Relaxed crystal structures

Fe3TiO5 (P1), relaxed in r2SCAN+U:
{"group": "P1", "cell": {"a": 5.146, "b": 5.171, "c": 7.964, "alpha": 71.48, "beta": 84.46, "gamma": 72.57}, "sites": [["Fe", "1a", 0, 0, 0], ["Fe", "1a", 0.0012, 0.5991, 0.8032], ["Fe", "1a", 0.0058, 0.2024, 0.5901], ["Fe", "1a", 0.0149, 0.4058, 0.1694], ["Fe", "1a", 0.0167, 0.7785, 0.423], ["Fe", "1a", 0.5055, 0.2949, 0.4015], ["Ti", "1a", 0.4898, 0.088, 0.786], ["Ti", "1a", 0.5113, 0.8933, 0.1984], ["O", "1a", 0.251, 0.6821, 0.2033], ["O", "1a", 0.2542, 0.8717, 0.794], ["O", "1a", 0.2606, 0.0706, 0.3718], ["O", "1a", 0.2666, 0.4355, 0.6107], ["O", "1a", 0.2873, 0.2243, 0.998], ["O", "1a", 0.7153, 0.785, 0.9927], ["O", "1a", 0.7406, 0.9565, 0.6154], ["O", "1a", 0.7535, 0.5504, 0.3578], ["O", "1a", 0.7585, 0.0963, 0.2217], ["O", "1a", 0.7895, 0.3124, 0.7961]]}

Mn5Ti3O12 (P1), relaxed in r2SCAN+U:
{"group": "P1", "cell": {"a": 10.245, "b": 5.116, "c": 5.582, "alpha": 90.11, "beta": 62.84, "gamma": 120.11}, "sites": [["Ti", "1a", 0.354, 0.854, 0.438], ["Ti", "1a", 0.8602, 0.8583, 0.4357], ["Ti", "1a", 0.6554, 0.1528, 0.5417], ["Mn", "1a", 0.1629, 0.1618, 0.5192], ["Mn", "1a", 0.1439, 0.644, 0.0617], ["Mn", "1a", 0.6503, 0.646, 0.0655], ["Mn", "1a", 0.3682, 0.3667, 0.9006], ["Mn", "1a", 0.8728, 0.372, 0.9001], ["O", "1a", 0.4195, 0.7937, 0.7254], ["O", "1a", 0.9276, 0.799, 0.7151], ["O", "1a", 0.245, 0.0465, 0.7185], ["O", "1a", 0.7468, 0.0497, 0.7232], ["O", "1a", 0.1191, 0.4343, 0.7211], ["O", "1a", 0.6202, 0.4461, 0.7212], ["O", "1a", 0.0944, 0.2313, 0.2612], ["O", "1a", 0.5893, 0.2148, 0.256], ["O", "1a", 0.2578, 0.955, 0.2599], ["O", "1a", 0.7657, 0.961, 0.2582], ["O", "1a", 0.3933, 0.5573, 0.2627], ["O", "1a", 0.8944, 0.5682, 0.2546]]}
